Relaxed point defects in LiVO2 (P63/mmc)

Each is one defect in a periodic cell, named by the atoms that it adds and removes. Nearby atoms may have rearranged, and its site needn't be the most stable one. Unless it was free, the lattice is the bulk crystal's, which may come from another functional.

O in place of one V atom (Li26O53V25, charge -3, atomic moments summing to 1.8 μB), loosely relaxed in r2SCAN:
104
Lattice="9.5084 -2.3527 0 6.7917 7.0582 0 0 0 10.0786" pbc="T T T"
Li 2.727 0.01 0.027
Li 5.502 -0.004 0.035
Li 4.079 2.332 0.031
Li 6.83 2.312 0.034
Li 12.187 2.301 0.033
Li 5.438 4.71 0.034
Li 8.139 4.735 0.033
Li 10.877 4.736 0.024
Li 9.506 -2.318 0.153
Li 10.823 -0.03 0.154
Li 8.317 -0.1 0.374
O 7.966 -1.879 1.176
O 9.668 1.102 1.163
O 1.449 0.726 1.255
O 12.223 0.745 1.301
O 4.118 0.769 1.286
O 6.78 0.802 1.253
O 13.533 3.029 1.29
O 5.451 3.113 1.283
O 8.16 3.178 1.286
O 10.903 3.222 1.289
O 6.797 5.478 1.302
O 9.532 5.494 1.28
O 12.225 5.483 1.285
V 6.872 -0.877 2.518
V 4.108 -0.791 2.516
O 8.518 -0.206 2.542
V 2.711 1.501 2.516
V 5.477 1.546 2.517
V 8.27 1.565 2.519
V 10.864 1.643 2.515
V 4.072 3.855 2.514
V 6.81 3.913 2.515
V 12.229 3.929 2.514
V 14.871 3.856 2.515
V 9.516 3.957 2.515
V 8.187 6.31 2.516
O 12.225 0.745 3.727
O 4.116 0.769 3.746
O 13.531 3.025 3.737
O 5.449 3.115 3.747
O 8.16 3.177 3.745
O 10.906 3.226 3.739
O 6.797 5.476 3.728
O 12.226 5.483 3.746
O 1.448 0.726 3.777
O 6.77 0.807 3.786
O 9.532 5.493 3.752
O 7.96 -1.894 3.861
O 9.679 1.114 3.875
Li 8.341 -0.112 4.613
Li 9.507 -2.324 4.882
Li 10.83 -0.029 4.882
Li 2.727 0.01 5.004
Li 5.504 -0.002 5.002
Li 4.081 2.332 5
Li 6.828 2.31 5.002
Li 12.184 2.301 4.996
Li 5.435 4.712 4.997
Li 8.139 4.734 4.999
Li 10.877 4.736 5.007
Li 9.506 2.446 5.075
Li 13.518 4.642 5.071
O 4.081 -0.784 6.331
O 6.789 -0.796 6.346
O 9.509 -0.787 6.33
O 2.724 1.567 6.337
O 5.439 1.564 6.336
O 8.156 1.577 6.347
O 10.878 1.573 6.348
O 4.077 3.91 6.33
O 6.795 3.918 6.331
O 9.512 3.934 6.333
O 12.221 3.912 6.334
O 14.942 3.9 6.347
O 8.151 6.271 6.336
V 8.153 -1.574 7.556
V 1.357 0.783 7.555
V 4.081 0.78 7.556
V 6.806 0.773 7.556
V 9.509 0.779 7.555
V 12.225 0.775 7.556
V 5.439 3.128 7.556
V 8.152 3.136 7.557
V 10.869 3.134 7.556
V 13.586 3.122 7.556
V 6.794 5.486 7.556
V 9.51 5.495 7.556
V 12.228 5.487 7.557
O 4.08 -0.784 8.781
O 6.791 -0.795 8.768
O 9.509 -0.787 8.78
O 2.724 1.566 8.774
O 5.44 1.564 8.776
O 8.156 1.575 8.767
O 10.878 1.572 8.764
O 4.077 3.91 8.782
O 6.794 3.918 8.782
O 9.512 3.934 8.779
O 12.222 3.912 8.778
O 14.942 3.901 8.765
O 8.151 6.271 8.774
Li 9.51 2.444 10.045
Li 13.524 4.638 10.048

O in place of one V atom (Li26O53V25, charge -5), loosely relaxed in r2SCAN:
104
Lattice="9.5084 -2.3527 0 6.7917 7.0582 0 0 0 10.0786" pbc="T T T"
Li 5.5 -0.005 0.043
Li 4.08 2.329 0.044
Li 6.837 2.308 0.044
Li 12.185 2.298 0.049
Li 5.435 4.713 0.043
Li 8.144 4.739 0.045
Li 10.87 4.736 0.037
Li 2.715 0.019 0.052
Li 9.502 -2.308 0.19
Li 10.817 -0.033 0.192
Li 8.343 -0.109 0.427
O 9.663 1.101 1.139
O 7.959 -1.866 1.151
O 1.424 0.739 1.249
O 6.776 0.798 1.244
O 4.109 0.772 1.278
O 12.252 0.753 1.283
O 13.543 3.038 1.277
O 5.457 3.108 1.279
O 8.167 3.173 1.281
O 10.906 3.218 1.276
O 6.801 5.454 1.283
O 9.526 5.495 1.273
O 12.217 5.482 1.283
V 6.872 -0.892 2.518
V 4.093 -0.784 2.516
O 8.519 -0.208 2.522
V 2.687 1.531 2.516
V 5.472 1.539 2.517
V 8.287 1.562 2.517
V 10.901 1.609 2.516
V 4.082 3.87 2.516
V 6.816 3.911 2.516
V 12.23 3.921 2.516
V 14.919 3.852 2.516
V 9.522 3.955 2.516
V 8.146 6.314 2.517
O 12.253 0.753 3.748
O 6.801 5.453 3.75
O 12.217 5.482 3.749
O 1.423 0.739 3.783
O 4.109 0.772 3.754
O 6.773 0.8 3.79
O 13.542 3.037 3.754
O 5.457 3.109 3.753
O 8.167 3.172 3.752
O 10.907 3.219 3.756
O 9.526 5.495 3.76
O 7.958 -1.87 3.884
O 9.667 1.104 3.895
Li 8.354 -0.116 4.591
Li 9.499 -2.304 4.842
Li 10.82 -0.033 4.842
Li 2.717 0.017 4.982
Li 5.501 -0.004 4.99
Li 4.081 2.33 4.988
Li 6.836 2.307 4.989
Li 12.184 2.297 4.982
Li 5.435 4.714 4.989
Li 8.142 4.74 4.987
Li 10.868 4.736 4.995
Li 9.517 2.451 5.059
Li 13.514 4.631 5.055
O 4.078 -0.783 6.329
O 6.785 -0.795 6.347
O 9.508 -0.786 6.33
O 2.724 1.566 6.336
O 5.439 1.563 6.334
O 8.154 1.579 6.347
O 10.88 1.574 6.348
O 4.078 3.91 6.33
O 6.794 3.918 6.33
O 9.511 3.934 6.332
O 12.221 3.912 6.332
O 14.941 3.899 6.348
O 8.151 6.271 6.337
V 8.152 -1.573 7.555
V 1.355 0.783 7.556
V 4.08 0.78 7.556
V 6.806 0.775 7.556
V 9.509 0.78 7.555
V 12.226 0.775 7.556
V 5.439 3.128 7.556
V 8.151 3.136 7.556
V 10.87 3.134 7.556
V 13.586 3.123 7.556
V 6.794 5.486 7.556
V 9.509 5.495 7.556
V 12.227 5.486 7.556
O 4.078 -0.784 8.783
O 6.785 -0.795 8.765
O 9.508 -0.786 8.778
O 2.724 1.566 8.775
O 5.439 1.563 8.778
O 8.155 1.577 8.765
O 10.88 1.574 8.763
O 4.078 3.91 8.782
O 6.794 3.917 8.783
O 9.511 3.933 8.78
O 12.22 3.912 8.779
O 14.941 3.9 8.764
O 8.151 6.271 8.776
Li 9.519 2.451 10.055
Li 13.516 4.629 10.06

O in place of one V atom (Li26O53V25, charge -2, atomic moments summing to 0.9 μB), loosely relaxed in r2SCAN:
104
Lattice="9.5084 -2.3527 0 6.7917 7.0582 0 0 0 10.0786" pbc="T T T"
Li 2.732 0.007 0.009
Li 5.504 -0.002 0.018
Li 4.08 2.334 0.013
Li 6.825 2.314 0.019
Li 12.191 2.301 0.015
Li 5.44 4.707 0.016
Li 8.137 4.731 0.016
Li 10.88 4.735 0.007
Li 9.508 -2.327 0.128
Li 10.831 -0.027 0.126
Li 8.308 -0.095 0.353
O 7.965 -1.892 1.194
O 9.677 1.112 1.18
O 1.461 0.721 1.284
O 12.21 0.738 1.31
O 4.122 0.771 1.293
O 6.778 0.805 1.258
O 13.532 3.024 1.3
O 5.446 3.117 1.29
O 8.156 3.18 1.291
O 10.906 3.222 1.299
O 6.796 5.489 1.309
O 9.533 5.489 1.286
O 12.227 5.484 1.289
V 6.867 -0.869 2.519
V 4.111 -0.792 2.516
O 8.515 -0.202 2.543
V 2.721 1.48 2.515
V 5.478 1.551 2.517
V 8.258 1.57 2.519
V 10.842 1.654 2.515
V 4.06 3.849 2.514
V 6.806 3.924 2.515
V 12.231 3.931 2.514
V 14.853 3.861 2.515
V 9.515 3.954 2.515
V 8.204 6.31 2.516
O 1.459 0.722 3.747
O 12.211 0.738 3.719
O 4.119 0.771 3.739
O 13.53 3.02 3.727
O 5.444 3.119 3.74
O 8.156 3.18 3.741
O 10.908 3.225 3.73
O 6.795 5.488 3.722
O 9.533 5.489 3.745
O 12.227 5.484 3.742
O 7.959 -1.906 3.844
O 6.768 0.811 3.781
O 9.687 1.123 3.859
Li 8.331 -0.107 4.636
Li 9.508 -2.333 4.908
Li 10.838 -0.026 4.91
Li 2.732 0.007 5.022
Li 5.506 -0.001 5.019
Li 4.082 2.335 5.018
Li 6.825 2.312 5.018
Li 12.188 2.301 5.014
Li 5.437 4.709 5.014
Li 8.136 4.731 5.016
Li 10.88 4.735 5.025
Li 9.503 2.442 5.09
Li 13.524 4.647 5.087
O 4.082 -0.783 6.33
O 6.792 -0.795 6.344
O 9.51 -0.788 6.324
O 2.723 1.566 6.334
O 5.44 1.564 6.335
O 8.156 1.575 6.344
O 10.877 1.572 6.346
O 4.077 3.911 6.329
O 6.795 3.917 6.33
O 9.512 3.934 6.333
O 12.222 3.911 6.333
O 14.943 3.901 6.345
O 8.152 6.272 6.334
V 8.154 -1.574 7.556
V 1.357 0.782 7.555
V 4.082 0.78 7.556
V 6.807 0.774 7.556
V 9.508 0.778 7.555
V 12.226 0.776 7.556
V 5.439 3.128 7.556
V 8.152 3.134 7.557
V 10.869 3.134 7.556
V 13.586 3.123 7.556
V 6.794 5.485 7.556
V 9.511 5.494 7.556
V 12.23 5.486 7.557
O 4.081 -0.783 8.782
O 6.794 -0.795 8.77
O 9.51 -0.788 8.786
O 2.723 1.566 8.776
O 5.44 1.563 8.777
O 8.156 1.573 8.77
O 10.876 1.571 8.766
O 4.077 3.91 8.782
O 6.795 3.918 8.782
O 9.512 3.934 8.78
O 12.222 3.911 8.78
O 14.943 3.902 8.767
O 8.152 6.272 8.777
Li 9.507 2.44 10.029
Li 13.529 4.643 10.032

O in place of one V atom (Li26O53V25, charge -4, atomic moments summing to 0.9 μB), loosely relaxed in r2SCAN:
104
Lattice="9.5084 -2.3527 0 6.7917 7.0582 0 0 0 10.0786" pbc="T T T"
Li 5.504 -0.007 0.049
Li 4.08 2.33 0.047
Li 6.834 2.31 0.049
Li 8.144 4.737 0.048
Li 10.875 4.738 0.039
Li 2.72 0.014 0.052
Li 12.182 2.295 0.053
Li 5.438 4.714 0.053
Li 9.504 -2.311 0.186
Li 10.818 -0.031 0.184
Li 8.337 -0.11 0.423
O 7.958 -1.863 1.15
O 9.659 1.102 1.14
O 6.777 0.8 1.247
O 1.438 0.736 1.273
O 12.241 0.735 1.291
O 4.116 0.77 1.281
O 13.533 3.03 1.274
O 5.454 3.11 1.28
O 8.163 3.177 1.283
O 10.905 3.226 1.276
O 6.81 5.466 1.287
O 9.531 5.494 1.274
O 12.219 5.484 1.284
V 6.876 -0.89 2.516
V 4.101 -0.787 2.516
O 8.521 -0.207 2.527
V 2.708 1.502 2.516
V 5.479 1.543 2.516
V 8.282 1.563 2.517
V 10.879 1.635 2.516
V 14.888 3.846 2.516
V 4.074 3.864 2.515
V 6.81 3.913 2.516
V 12.233 3.922 2.515
V 9.521 3.955 2.516
V 8.176 6.307 2.516
O 12.242 0.736 3.74
O 8.163 3.176 3.749
O 6.811 5.465 3.744
O 12.219 5.484 3.748
O 1.437 0.736 3.761
O 4.115 0.77 3.751
O 6.774 0.802 3.788
O 13.532 3.028 3.756
O 5.453 3.111 3.752
O 10.906 3.227 3.754
O 9.531 5.494 3.759
O 7.956 -1.871 3.884
O 9.665 1.107 3.895
Li 8.355 -0.121 4.576
Li 9.504 -2.316 4.85
Li 10.823 -0.03 4.852
Li 2.721 0.014 4.98
Li 5.507 -0.006 4.985
Li 4.082 2.33 4.986
Li 6.834 2.307 4.985
Li 12.18 2.296 4.978
Li 5.436 4.715 4.978
Li 8.143 4.736 4.985
Li 10.875 4.738 4.994
Li 9.509 2.453 5.06
Li 13.512 4.636 5.055
O 4.079 -0.782 6.332
O 9.508 -0.786 6.334
O 2.723 1.566 6.337
O 5.439 1.564 6.336
O 8.153 1.581 6.35
O 4.078 3.911 6.332
O 6.794 3.919 6.332
O 9.511 3.935 6.336
O 12.22 3.911 6.335
O 14.941 3.901 6.35
O 8.151 6.273 6.337
O 6.785 -0.795 6.35
O 10.877 1.573 6.351
V 8.15 -1.574 7.556
V 1.355 0.784 7.556
V 4.08 0.782 7.556
V 6.805 0.775 7.556
V 9.506 0.78 7.556
V 12.225 0.777 7.556
V 5.438 3.129 7.556
V 8.15 3.136 7.557
V 10.869 3.133 7.556
V 13.586 3.123 7.556
V 6.793 5.487 7.556
V 9.51 5.496 7.556
V 12.227 5.486 7.557
O 4.079 -0.782 8.78
O 6.786 -0.794 8.764
O 9.508 -0.787 8.778
O 2.723 1.566 8.774
O 5.439 1.564 8.776
O 8.153 1.579 8.764
O 10.877 1.572 8.761
O 4.077 3.91 8.78
O 6.794 3.919 8.78
O 9.511 3.934 8.777
O 12.22 3.911 8.777
O 14.941 3.901 8.763
O 8.152 6.273 8.774
Li 9.513 2.453 10.056
Li 13.514 4.632 10.061

One Li vacancy (Li49O100V50, charge -1), relaxed in r2SCAN:
199
Lattice="5.4334 4.7054 -10.0786 -6.7917 2.3527 -10.0786 -6.7917 11.7636 0" pbc="T T T"
O -4.074 10.194 -18.857
O -5.433 12.548 -18.865
O -6.792 14.901 -18.858
O -2.736 7.853 -18.822
O -8.15 17.231 -18.822
V -2.71 6.277 -17.637
V -4.077 8.627 -17.627
V -1.358 8.618 -17.637
V -5.432 10.977 -17.638
V -2.717 10.976 -17.638
V -6.793 13.333 -17.638
V -4.075 13.331 -17.641
V -8.15 15.683 -17.627
V -5.436 15.685 -17.639
V -6.799 18.041 -17.637
O -2.718 7.843 -16.402
O 0.001 7.843 -16.402
O -4.076 10.199 -16.408
O -1.358 10.195 -16.413
O -5.433 12.548 -16.415
O -2.716 12.548 -16.415
O -6.789 14.898 -16.409
O -4.074 14.9 -16.416
O -8.151 17.252 -16.402
O -5.433 17.253 -16.414
Li -4.074 7.057 -15.117
Li -1.359 7.058 -15.115
Li 1.358 7.056 -15.116
Li -5.434 9.411 -15.117
Li -2.715 9.411 -15.117
Li -0.002 9.411 -15.117
Li -6.791 11.764 -15.118
Li -4.074 11.764 -15.118
Li -8.15 14.117 -15.118
Li -5.433 14.116 -15.119
Li -9.51 16.469 -15.116
Li -6.792 16.471 -15.117
O -5.43 6.277 -13.827
O -2.716 6.274 -13.819
O -0.001 6.275 -13.82
O -6.793 8.628 -13.822
O -4.074 8.627 -13.82
O -1.359 8.626 -13.819
O -8.149 10.978 -13.823
O -5.434 10.979 -13.821
O -2.716 10.979 -13.821
O -9.505 13.333 -13.828
O -6.793 13.331 -13.822
O -4.076 13.328 -13.827
O -10.867 15.685 -13.823
O -8.151 15.686 -13.821
O -5.438 15.686 -13.827
V -4.077 5.489 -12.597
V -1.359 5.489 -12.595
V 1.359 5.488 -12.597
V -5.434 7.842 -12.599
V -2.717 7.841 -12.595
V 0.001 7.842 -12.595
V -6.791 10.196 -12.596
V -4.074 10.197 -12.596
V -1.359 10.196 -12.596
V -8.153 12.547 -12.599
V -5.433 12.55 -12.598
V -2.717 12.551 -12.598
V -9.512 14.899 -12.598
V -6.792 14.901 -12.598
V -4.077 14.901 -12.609
O -4.079 3.92 -11.375
O -1.359 3.922 -11.371
O -5.435 6.273 -11.379
O -2.717 6.273 -11.37
O 0.001 6.275 -11.37
O 2.72 6.272 -11.375
O -6.792 8.626 -11.372
O -4.075 8.626 -11.371
O -1.359 8.627 -11.37
O 1.358 8.626 -11.371
O -8.151 10.979 -11.373
O -5.433 10.98 -11.372
O -2.716 10.98 -11.371
O -0.002 10.98 -11.371
O -9.51 13.332 -11.379
O -6.793 13.333 -11.373
O -4.075 13.334 -11.378
O -1.359 13.336 -11.376
O -5.433 15.685 -11.379
O -2.736 15.674 -11.414
Li -5.483 4.622 -10.08
Li -2.727 4.698 -10.076
Li 0.012 4.705 -10.078
Li 2.816 4.706 -10.08
Li -6.792 7.044 -10.081
Li -4.082 7.045 -10.079
Li -1.358 7.056 -10.078
Li 1.37 7.051 -10.076
Li -8.152 9.41 -10.08
Li -5.433 9.41 -10.08
Li -2.717 9.411 -10.078
Li 0.001 9.412 -10.078
Li -9.521 11.77 -10.082
Li -6.793 11.766 -10.08
Li -4.068 11.776 -10.079
Li -1.358 11.778 -10.077
Li -10.966 14.114 -10.078
Li -8.163 14.117 -10.079
Li -5.424 14.124 -10.081
Li -2.671 14.199 -10.079
O -2.717 3.137 -8.779
O -6.792 5.485 -8.782
O -4.076 5.487 -8.779
O -1.358 5.489 -8.785
O 1.36 5.49 -8.779
O -8.149 7.841 -8.787
O -5.435 7.841 -8.787
O -2.718 7.841 -8.786
O 0.001 7.842 -8.785
O -9.508 10.196 -8.787
O -6.792 10.195 -8.788
O -4.075 10.196 -8.787
O -1.358 10.196 -8.786
O -10.87 12.549 -8.783
O -8.151 12.547 -8.788
O -5.434 12.549 -8.788
O -2.716 12.549 -8.779
O -6.792 14.9 -8.787
O -4.072 14.902 -8.783
O -5.415 3.147 -8.743
V -1.358 3.921 -7.56
V 1.361 3.923 -7.56
V -5.433 6.27 -7.56
V -2.718 6.272 -7.56
V 0.003 6.275 -7.559
V -6.792 8.625 -7.562
V -4.076 8.625 -7.562
V -1.36 8.626 -7.562
V -8.151 10.979 -7.563
V -5.433 10.98 -7.563
V -2.716 10.98 -7.559
V -9.51 13.333 -7.56
V -6.792 13.333 -7.563
V -4.073 13.333 -7.56
V -4.073 3.921 -7.549
O -2.712 3.135 -6.331
O 0.001 3.136 -6.337
O 2.716 3.136 -6.335
O -4.074 5.493 -6.33
O -1.358 5.49 -6.336
O 1.354 5.489 -6.33
O -5.434 7.843 -6.337
O -2.717 7.843 -6.337
O -0.002 7.844 -6.335
O -6.792 10.195 -6.339
O -4.076 10.194 -6.338
O -1.358 10.193 -6.336
O -8.15 12.547 -6.338
O -5.435 12.547 -6.338
O -2.72 12.545 -6.331
Li -1.358 2.351 -5.041
Li 1.36 2.352 -5.042
Li -2.718 4.706 -5.039
Li -0.001 4.705 -5.041
Li -6.792 7.058 -5.04
Li -4.076 7.058 -5.04
Li -1.36 7.058 -5.04
Li -8.149 9.41 -5.041
Li -5.436 9.41 -5.041
Li -2.717 9.411 -5.041
Li -9.509 11.765 -5.042
Li -6.792 11.763 -5.043
Li -4.077 11.764 -5.04
O 0 1.569 -3.755
O -8.151 10.979 -3.755
O -5.433 10.978 -3.755
O -2.717 1.568 -3.744
O -4.077 3.921 -3.742
O -1.362 3.924 -3.749
O -5.435 6.273 -3.743
O -2.718 6.274 -3.743
O -6.792 8.627 -3.745
O -4.075 8.623 -3.75
V -1.352 0.781 -2.521
V -2.715 3.136 -2.519
V 0 3.139 -2.531
V -4.076 5.49 -2.517
V -1.358 5.488 -2.52
V -5.433 7.845 -2.52
V -2.718 7.845 -2.52
V -6.793 10.203 -2.521
V -4.074 10.194 -2.531
V -5.44 12.544 -2.521
O -0.001 1.59 -1.336
O -1.358 3.921 -1.3
O -2.718 6.274 -1.294
O -4.076 8.628 -1.301
O -5.415 10.969 -1.336
Li -1.309 2.27 -0.001
Li -2.711 4.695 0
Li -4.082 7.069 -0.001
Li -5.483 9.496 -0.001

Li in place of one V atom (Li51O100V49, charge -3, atomic moments summing to 0.9 μB), loosely relaxed in r2SCAN:
200
Lattice="5.4334 4.7054 -10.0786 -6.7917 2.3527 -10.0786 -6.7917 11.7636 0" pbc="T T T"
Li -4.06 11.745 -20.127
Li -5.432 14.115 -20.136
Li -6.797 16.491 -20.123
Li -1.358 7.118 -20.017
Li -2.666 9.379 -20.018
O -2.773 7.809 -18.882
O -4.077 10.196 -18.863
O -5.434 12.547 -18.866
O -6.788 14.895 -18.866
O -8.148 17.247 -18.863
V -2.75 6.273 -17.635
V -4.094 8.594 -17.635
Li -1.378 8.608 -17.633
V -5.43 10.973 -17.636
V -2.701 11.009 -17.636
V -6.789 13.33 -17.636
V -4.075 13.341 -17.637
V -8.148 15.688 -17.636
V -5.424 15.677 -17.637
V -6.76 18.033 -17.636
O -2.773 7.809 -16.388
O 0.071 7.814 -16.404
O -4.077 10.197 -16.408
O -1.344 10.276 -16.407
O -5.433 12.548 -16.407
O -2.718 12.586 -16.401
O -6.788 14.896 -16.407
O -4.068 14.901 -16.404
O -8.148 17.247 -16.408
O -5.403 17.228 -16.4
Li -1.357 7.116 -15.252
Li -2.666 9.379 -15.252
Li -4.059 7.067 -15.163
Li -0.051 9.378 -15.242
Li -5.41 9.399 -15.15
Li -4.058 11.746 -15.147
Li -6.784 11.757 -15.138
Li -8.147 14.124 -15.137
Li -5.43 14.117 -15.138
Li -9.503 16.496 -15.148
Li -6.795 16.491 -15.147
O -5.436 6.271 -13.813
O -2.718 6.271 -13.814
O -0.001 6.271 -13.815
O -6.792 8.624 -13.821
O -4.076 8.625 -13.815
O -1.358 8.625 -13.821
O -8.15 10.977 -13.823
O -5.433 10.977 -13.821
O -2.718 10.979 -13.815
O -9.508 13.331 -13.823
O -6.791 13.329 -13.823
O -4.076 13.33 -13.82
O -10.868 15.683 -13.818
O -8.15 15.683 -13.822
O -5.434 15.682 -13.819
V -4.074 5.487 -12.594
V -1.362 5.489 -12.598
V 1.36 5.489 -12.596
V -5.432 7.843 -12.597
V -2.717 7.841 -12.602
V -0.001 7.842 -12.601
V -6.79 10.191 -12.6
V -4.075 10.19 -12.599
V -1.357 10.191 -12.602
V -8.149 12.546 -12.6
V -5.433 12.546 -12.599
V -2.716 12.549 -12.596
V -9.507 14.901 -12.598
V -6.794 14.898 -12.598
V -4.073 14.899 -12.595
O -4.072 3.919 -11.376
O -1.358 3.92 -11.374
O -5.432 6.274 -11.375
O -2.717 6.274 -11.371
O -0.002 6.273 -11.375
O 2.714 6.273 -11.376
O -6.793 8.626 -11.374
O -4.073 8.625 -11.372
O -1.359 8.625 -11.376
O 1.357 8.625 -11.373
O -8.15 10.977 -11.376
O -5.433 10.978 -11.374
O -2.716 10.978 -11.374
O -0.001 10.978 -11.373
O -9.507 13.33 -11.377
O -6.792 13.329 -11.375
O -4.076 13.33 -11.373
O -1.357 13.331 -11.372
O -5.435 15.682 -11.376
O -2.716 15.682 -11.376
Li -0.003 4.703 -10.057
Li -4.091 7.038 -10.051
Li -1.358 7.05 -10.06
Li -8.149 9.406 -10.061
Li -5.432 9.408 -10.063
Li -2.715 9.405 -10.064
Li 0.007 9.403 -10.06
Li -9.511 11.764 -10.06
Li -6.79 11.763 -10.064
Li -4.069 11.769 -10.062
Li -1.356 11.77 -10.059
Li -8.156 14.114 -10.06
Li -5.432 14.121 -10.058
Li -5.484 4.674 -9.951
Li -2.742 4.698 -10.049
Li 2.733 4.715 -10.028
Li -6.792 7.044 -10.039
Li 1.381 7.047 -10.045
Li -10.883 14.122 -10.034
Li -2.711 14.143 -10.044
O -5.363 3.109 -8.789
O -2.692 3.121 -8.787
O -4.09 5.485 -8.774
O -1.374 5.484 -8.788
O 1.319 5.474 -8.795
O -6.778 5.57 -8.785
O -2.719 7.842 -8.788
O -0.005 7.839 -8.787
O -8.152 7.879 -8.793
O -5.425 7.877 -8.786
O -9.502 10.196 -8.791
O -6.785 10.207 -8.791
O -4.068 10.203 -8.788
O -1.357 10.193 -8.788
O -10.837 12.523 -8.794
O -8.138 12.538 -8.791
O -5.434 12.54 -8.79
O -2.715 12.544 -8.787
O -6.803 14.887 -8.791
O -4.102 14.874 -8.795
V -4.067 3.873 -7.557
V -1.357 3.915 -7.557
V 1.338 3.906 -7.557
V -5.469 6.31 -7.557
V -2.729 6.269 -7.558
V -0.015 6.266 -7.557
V -4.068 8.639 -7.558
V -1.358 8.624 -7.558
V -6.789 8.65 -7.558
V -8.144 10.979 -7.558
V -5.429 10.983 -7.558
V -2.711 10.983 -7.558
V -9.491 13.317 -7.558
V -6.79 13.323 -7.558
V -4.081 13.326 -7.558
O -2.692 3.121 -6.328
O -0.011 3.122 -6.324
O 2.689 3.11 -6.319
O -4.09 5.485 -6.341
O -1.374 5.484 -6.327
O 1.318 5.473 -6.319
O -2.719 7.843 -6.328
O -0.006 7.84 -6.328
O -5.425 7.878 -6.33
O -6.785 10.208 -6.326
O -4.068 10.203 -6.328
O -1.357 10.194 -6.329
O -8.138 12.538 -6.324
O -5.434 12.54 -6.326
O -2.715 12.544 -6.329
Li -4.091 2.357 -5.079
Li -1.363 2.35 -5.051
Li 1.359 2.358 -5.052
Li -2.742 4.695 -5.066
Li -0.003 4.7 -5.057
Li -6.793 7.044 -5.076
Li -4.091 7.038 -5.067
Li -1.359 7.049 -5.059
Li -8.148 9.409 -5.054
Li -5.433 9.41 -5.054
Li -2.716 9.406 -5.056
Li -9.51 11.766 -5.053
Li -4.071 11.771 -5.053
Li -6.79 11.765 -5.049
O -2.714 1.566 -3.738
O -0.001 1.566 -3.735
O -4.073 3.92 -3.737
O -1.358 3.919 -3.739
O -5.432 6.274 -3.739
O -2.718 6.271 -3.744
O -6.791 8.627 -3.739
O -4.076 8.624 -3.745
O -8.149 10.98 -3.739
O -5.434 10.979 -3.74
V -1.358 0.784 -2.508
V -2.715 3.133 -2.514
V -0.003 3.132 -2.51
V -4.078 5.487 -2.52
V -1.36 5.488 -2.518
V -5.432 7.84 -2.518
V -2.718 7.839 -2.521
V -6.793 10.195 -2.514
V -4.075 10.192 -2.519
V -5.435 12.547 -2.51
O 0.001 1.567 -1.29
O -1.36 3.922 -1.296
O -2.719 6.272 -1.296
O -4.075 8.624 -1.296
O -5.432 10.976 -1.298
